Relaxed surfaces of Y4Ga2N (I4/mmm)

Miller indices refer to the conventional cell with roughly a = 4.7 Å, c = 15.1 Å. A slab's termination, or an adsorbate's site, needn't be the most stable one. Unless it was free, the lattice is the bulk crystal's, which may come from another functional.

A (001) slab (2 Ga, 1 N and 4 Y atoms), relaxed in RPBE:
7
Lattice="4.6891 0 0 0 4.6891 0 0 0 20.5193" pbc="T T F"
Y 0 0 7.839
Ga 2.345 2.345 8.161
N 0 0 10.26
Y 2.345 0 10.26
Y 0 2.345 10.26
Ga 2.345 2.345 12.358
Y 0 0 12.68

A (001) slab with N added as an adsorbate (4 Ga, 3 N and 8 Y atoms), relaxed in RPBE with the first 10 atoms held:
15
Lattice="4.6891 4.6891 0 -4.6891 4.6891 0 0 0 20.5193" pbc="T T F"
Y 0 0 6.589
Y 0 4.689 6.589
Ga -2.345 2.345 6.911
Ga 2.345 2.345 6.911
N 0 0 9.01
Y 0 2.345 9.01
Y -2.345 4.689 9.01
N 0 4.689 9.01
Y 2.345 4.689 9.01
Y 0 7.034 9.01
Ga 2.345 2.45 11.073
Ga 2.345 6.886 11.104
N -2.345 5.095 11.419
Y -4.503 4.732 11.499
Y -0.186 4.732 11.499

A (001) slab with N added as an adsorbate (4 Ga, 3 N and 8 Y atoms), relaxed in RPBE with the first 10 atoms held:
15
Lattice="4.6891 4.6891 0 -4.6891 4.6891 0 0 0 20.5193" pbc="T T F"
Y 0 0 6.589
Y 0 4.689 6.589
Ga -2.345 2.345 6.911
Ga 2.345 2.345 6.911
N 0 0 9.01
Y 0 2.345 9.01
Y -2.345 4.689 9.01
N 0 4.689 9.01
Y 2.345 4.689 9.01
Y 0 7.034 9.01
Ga -2.32 7.034 11.11
Ga 2.32 7.034 11.11
N 0 2.345 11.443
Y 0 0.161 11.51
Y 0 4.528 11.51
